Relaxed surfaces of SeS4Pt5 (P42/m)

Miller indices refer to the conventional cell with roughly a = 7.9 Å, c = 6.2 Å. A slab's termination, or an adsorbate's site, needn't be the most stable one. Unless it was free, the lattice is the bulk crystal's, which may come from another functional.

A (121) slab (40 Pt, 32 S and 8 Se atoms), relaxed in r2SCAN:
80
Lattice="10.0219 0 0 -2.4177 12.5271 0 0 0 25.0677" pbc="T T F"
Se 6.566 6.519 7.148
S 1.659 11.63 7.237
S 9.16 4.005 7.262
S 4.048 9.108 7.29
S 1.567 1.529 7.352
Pt 0.156 10.126 7.931
Pt 7.634 2.555 8.027
Pt 0.044 0.058 8.097
Pt 3.734 1.218 8.13
Pt 1.26 3.69 8.142
Pt 5.038 4.984 8.107
Pt 8.82 6.151 8.053
Pt 2.591 7.585 8.06
Pt 6.204 8.768 8.062
Pt 3.783 11.271 8.095
S 5.992 0.989 8.675
S 1.022 5.941 8.717
Se -1.499 8.469 8.669
S 6.012 10.996 8.728
S 3.466 3.42 8.809
S 7.926 2.913 10.205
S 2.973 7.841 10.235
Se 0.432 10.387 10.24
S 0.317 0.412 10.277
S 5.418 5.344 10.271
Pt 2.525 0.164 10.89
Pt 6.383 1.372 10.934
Pt 0.088 2.64 10.889
Pt 7.643 5.103 10.881
Pt 5.177 7.558 10.887
Pt 2.741 10.045 10.86
Pt 1.385 6.341 10.985
Pt 6.415 11.335 11.001
Pt 3.835 3.834 11.062
Pt -1.156 8.789 11.064
S -0.204 4.812 11.699
S 4.889 9.733 11.702
Se 2.354 12.285 11.722
S 2.237 2.309 11.761
S 7.31 7.235 11.769
Se 6.635 1.617 13.346
S 1.679 6.667 13.299
S 6.751 11.593 13.307
S 4.1 4.169 13.366
S -0.829 9.09 13.369
Pt 0.123 5.113 14.003
Pt 5.154 10.068 14.006
Pt 5.023 0.002 14.134
Pt 2.574 2.567 14.067
Pt 7.604 7.56 14.083
Pt 8.882 1.211 14.178
Pt 6.248 3.857 14.207
Pt 3.812 6.343 14.181
Pt 1.346 8.799 14.187
Pt -1.121 11.262 14.179
S 1.068 0.962 14.791
Se 8.557 3.515 14.828
S 6.016 6.061 14.833
S 3.571 8.557 14.797
S 1.063 10.988 14.863
S 2.977 2.906 16.339
S 5.523 10.482 16.259
S 5.414 0.386 16.393
Se 0.465 5.432 16.399
S 7.967 7.96 16.35
Pt 7.672 0.157 16.938
Pt 7.728 10.212 16.925
Pt 1.34 1.317 16.97
Pt 5.206 2.631 16.973
Pt 2.785 5.134 17.006
Pt 6.397 6.317 17.008
Pt 0.169 7.75 17.015
Pt 3.95 8.918 16.961
Pt 1.354 11.347 17.041
Pt 8.833 3.776 17.136
S 7.422 12.373 17.716
S 7.33 2.272 17.83
S 4.94 4.793 17.778
S -0.171 9.897 17.806
Se 2.422 7.383 17.92

A (312) slab (60 Pt, 48 S and 12 Se atoms), relaxed in r2SCAN:
120
Lattice="12.7582 0 0 5.9733 15.5372 0 0 0 24.0505" pbc="T T F"
Se 4.185 1.342 7.116
Se 13.633 9.035 7.118
S 12.996 4.383 7.218
S 9.011 7.537 7.205
S 9.764 12.033 7.209
S 18.54 15.187 7.221
S 8.724 2.76 7.296
S 4.738 5.965 7.273
S 5.235 10.658 7.319
S 13.988 13.782 7.262
Pt 1.826 0.672 7.417
Pt 13.515 6.585 7.422
Pt 4.607 3.659 7.543
Pt 9.558 9.713 7.528
Pt 11.765 13.066 7.531
Pt 8.532 0.438 7.565
Pt 10.763 3.714 7.571
Pt 6.789 6.882 7.556
Pt 15.777 9.998 7.574
Pt 5.679 12.863 7.588
Pt 4.98 0.033 9.045
Pt 11.167 0.08 9.033
Pt 13.744 3.141 9.044
Pt 9.763 6.218 8.971
Pt 12.168 9.518 9.037
Pt 8.301 12.464 8.974
Pt 14.732 12.47 9.039
S 11.576 2.361 9.139
Pt 7.254 3.211 9.054
S 7.586 5.505 9.121
Pt 3.342 6.36 9.093
Se 12.008 7.132 9.113
Pt 5.952 9.325 9.09
S 8.101 10.182 9.145
S 16.885 13.332 9.121
Se 8.67 14.861 9.105
S 7.097 0.917 9.188
S 3.121 4.058 9.154
S 3.738 8.645 9.192
S 12.545 11.782 9.162
S 10.007 0.495 11.044
S 6.038 3.646 11.021
S 15.409 11.403 11.032
Se 7.11 12.989 11.047
S 1.645 2.151 11.068
Pt 10.382 2.783 11.074
Pt 3.815 2.97 11.08
Se 10.538 5.195 11.053
Pt 6.438 5.933 11.089
S 14.989 6.777 11.112
S 6.658 8.252 11.062
Pt 15.279 9.084 11.118
Pt 8.804 9.173 11.11
S 11.017 9.913 11.065
Pt 11.381 12.218 11.119
Pt 4.797 12.279 11.066
S 11.582 14.535 11.073
Pt 7.427 15.386 11.124
Pt 13.759 15.364 11.119
Pt 12.792 6.066 11.151
S 4.555 1.758 12.939
Pt 6.751 2.469 12.899
Pt 5.331 8.686 12.926
Pt 11.757 8.707 12.932
Pt 14.136 11.853 12.932
Pt 16.712 14.899 12.941
Pt 10.238 14.988 12.933
S 0.127 0.282 12.989
Pt 13.106 2.601 12.961
Se 9.005 3.339 12.998
S 13.505 4.889 13.03
Pt 2.97 5.565 12.97
Pt 9.161 5.752 12.976
S 5.14 6.383 12.982
S 9.536 8.039 13.007
S 13.935 9.537 12.978
Se 5.648 11.082 13.003
Pt 7.961 11.792 12.985
S 10.107 12.669 13.019
S 14.499 14.159 12.985
Se 7.535 1.402 14.937
S 11.957 3.029 14.93
S 3.664 4.477 14.897
S 7.967 6.174 14.911
S 12.446 7.618 14.862
Se 4.088 9.211 14.946
S 8.631 10.739 14.93
S 12.972 12.29 14.888
S 17.415 13.889 14.906
S 9.02 15.426 14.859
Pt 3.443 2.174 14.958
Pt 12.289 5.323 14.997
Pt 5.799 5.394 15.006
Pt 8.376 8.455 15.018
Pt 14.563 8.501 15.005
Pt 10.784 11.602 15.012
Pt 13.348 14.553 15.013
Pt 6.806 14.746 14.96
Pt 9.78 2.316 15.079
Pt 17.215 11.607 15.077
Pt 12.754 1.653 16.495
Pt 8.78 4.82 16.48
Pt 2.178 4.875 16.507
Pt 11.011 8.097 16.486
Pt 13.752 11.005 16.519
Pt 7.08 11.209 16.463
Pt 9.739 14.073 16.476
Pt 15.959 14.358 16.522
Pt 6.028 1.949 16.628
Pt 4.959 7.862 16.634
S 7.523 13.414 16.732
S 10.533 0.998 16.845
S 2.047 2.569 16.777
S 6.547 4.151 16.833
S 10.82 5.775 16.755
S 6.976 8.885 16.829
S 11.529 10.29 16.789
S 15.753 12.038 16.842
Se 15.359 7.192 16.935
Se 11.883 15.037 16.933

A (110) slab (20 Pt, 16 S and 4 Se atoms), relaxed in r2SCAN:
40
Lattice="6.1729 0 0 0 11.1655 0 0 0 26.3922" pbc="T T F"
Se 1.102 5.872 7.406
Pt 5.146 6.985 7.655
Pt 2.725 7.185 8.565
S 1.382 9.041 8.77
S 4.421 8.659 9.065
Pt 0.036 5.253 9.442
Pt 3.057 10.517 9.367
S 4.611 1.077 9.729
S 1.648 1.065 9.854
Pt 3.103 2.694 10.457
Pt 6.15 8.324 10.492
S 1.537 4.384 10.941
S 4.606 4.454 10.95
Pt 0.001 0.561 11.363
Pt 3.052 6.056 11.535
S 1.542 7.741 12.124
S 4.617 7.704 12.156
Pt 6.165 3.951 12.601
Pt 3.088 9.372 12.684
Se 1.535 0 13.2
Se 4.638 0 13.192
Pt 3.085 1.794 13.708
Pt 0.008 7.215 13.791
S 1.556 3.461 14.236
S 4.631 3.425 14.269
Pt 3.121 5.11 14.857
Pt 6.172 10.604 15.029
S 1.567 6.711 15.442
S 4.636 6.781 15.451
Pt 0.023 2.841 15.9
Pt 3.07 8.471 15.935
S 4.525 10.101 16.538
S 1.562 10.088 16.663
Pt 3.116 0.648 17.025
Pt 6.137 5.912 16.95
S 1.752 2.506 17.327
S 4.791 2.124 17.622
Pt 3.448 3.98 17.827
Pt 1.026 4.181 18.737
Se 5.071 5.294 18.986

A (110) slab (20 Pt, 16 S and 4 Se atoms), relaxed in r2SCAN:
40
Lattice="6.1729 0 0 0 11.1655 0 0 0 26.3922" pbc="T T F"
Se 0.928 5.955 7.259
Pt 4.964 6.82 7.789
S 1.273 8.996 8.791
Pt 2.474 7.012 8.945
S 4.255 8.565 9.071
Pt 2.928 10.445 9.448
Pt 0.172 5.346 9.469
S 4.547 0.969 9.737
S 1.573 1.096 9.792
Pt 3.113 2.659 10.424
Pt 6.05 8.285 10.5
S 4.668 4.432 10.895
S 1.594 4.353 10.952
Pt 6.145 0.549 11.365
Pt 3.084 6.026 11.575
S 1.512 7.729 12.139
S 4.591 7.707 12.196
Pt 0.021 3.94 12.576
Pt 3.059 9.374 12.681
Se 1.536 0.031 13.185
Se 4.637 11.134 13.207
Pt 3.114 1.792 13.712
Pt 6.151 7.226 13.817
S 1.582 3.459 14.196
S 4.661 3.437 14.254
Pt 3.089 5.139 14.817
Pt 0.028 10.617 15.027
S 4.579 6.812 15.44
S 1.505 6.734 15.497
Pt 0.123 2.88 15.892
Pt 3.06 8.507 15.969
S 4.6 10.069 16.6
S 1.626 10.197 16.655
Pt 3.245 0.72 16.944
Pt 6.001 5.819 16.924
S 1.918 2.601 17.321
Pt 3.699 4.154 17.447
S 4.9 2.17 17.601
Pt 1.209 4.346 18.604
Se 5.245 5.21 19.133

A (122) slab (50 Pt, 40 S and 10 Se atoms), relaxed in r2SCAN with the first 40 atoms held:
100
Lattice="10.0219 0 0 -3.8021 16.5223 0 0 0 24.7579" pbc="T T F"
Pt -3.283 14.386 10.649
Pt 1.768 1.112 10.67
Pt 3.067 4.613 10.655
Pt 4.317 7.861 10.677
Pt 5.528 11.124 10.663
Se 1.467 3.22 11.824
Pt -0.803 4.062 11.758
S 7.042 4.87 11.779
S 2.719 6.597 11.81
Pt 0.517 7.351 11.824
S -1.686 8.105 11.838
Se -0.434 11.482 11.824
S 5.142 13.131 11.777
Pt 2.976 13.993 11.791
S 0.82 14.857 11.809
S -3.588 16.367 11.84
Pt 8.079 0.709 11.858
S 5.913 1.571 11.871
S 4.013 9.832 11.87
Pt 1.836 10.64 11.891
Pt 4.317 0.316 13
Pt 5.528 3.578 12.986
Pt 6.739 6.841 12.972
Pt -2.034 10.089 12.994
Pt -0.735 13.59 12.978
Se -0.434 3.936 14.148
S 5.142 5.585 14.101
Pt 2.976 6.448 14.115
S 0.82 7.312 14.133
Se -2.335 12.197 14.148
Pt 5.417 13.039 14.081
S 3.24 13.847 14.103
S -1.083 15.574 14.134
Pt -3.285 16.328 14.148
S 8.336 0.56 14.162
S 4.013 2.286 14.194
Pt 1.836 3.094 14.215
S 6.434 8.821 14.164
Pt 4.277 9.685 14.182
S 2.111 10.548 14.195
Se 5.338 1.75 7.134
Se 3.476 10.009 7.132
S 0.871 3.414 7.214
S 6.141 4.318 7.236
S 2.149 6.561 7.245
S -1.291 11.069 7.186
S 0.507 15.794 7.248
S 9.835 0.127 7.279
Pt 2.996 2.635 7.257
S -1.975 8.991 7.265
S 4.739 13.356 7.255
Pt 4.066 5.349 7.404
Pt 5.767 9.462 7.397
Pt 6.682 12.224 7.356
Pt -1.748 16.325 7.421
Pt 9.435 2.089 8.445
Pt 0.531 5.387 8.401
Pt 1.945 8.575 8.419
Pt 3.131 12.117 8.371
Pt 4.517 15.32 8.48
S 7.863 0.808 9.549
S 8.919 4.096 9.463
Pt 6.678 4.776 9.474
S 4.638 5.819 9.51
S 0.255 7.423 9.513
Se 1.501 10.703 9.474
Pt -0.842 11.429 9.453
S 7.094 12.375 9.536
S 2.771 14.16 9.48
Pt 0.622 15.134 9.497
S -1.614 15.678 9.549
Pt 5.666 1.631 9.562
Se 3.44 2.48 9.571
Pt -1.87 8.439 9.55
S 5.949 9.123 9.592
Pt -0.599 5.972 15.439
Pt 0.624 9.247 15.406
Pt 1.851 12.502 15.402
Pt 3.136 15.754 15.421
Pt 8.147 2.503 15.454
Pt 5.474 5.395 16.294
Pt 7.042 8.65 16.347
Pt -0.443 15.372 16.313
Pt 0.758 1.628 16.403
Pt 4.559 1.973 16.38
S 3.224 6.228 16.449
Pt -1.844 12.107 16.425
Pt 1.665 4.475 16.474
Pt 3.233 8.594 16.472
Pt 4.155 11.114 16.474
Pt 5.794 15.51 16.466
S -0.843 7.938 16.633
S 0.261 11.249 16.61
Se 5.795 13.015 16.566
S 1.617 14.467 16.614
S 6.676 1.182 16.674
Se 7.735 4.623 16.686
S 2.604 2.68 17.288
S 5.133 9.33 17.323
S -2.319 16.164 17.275
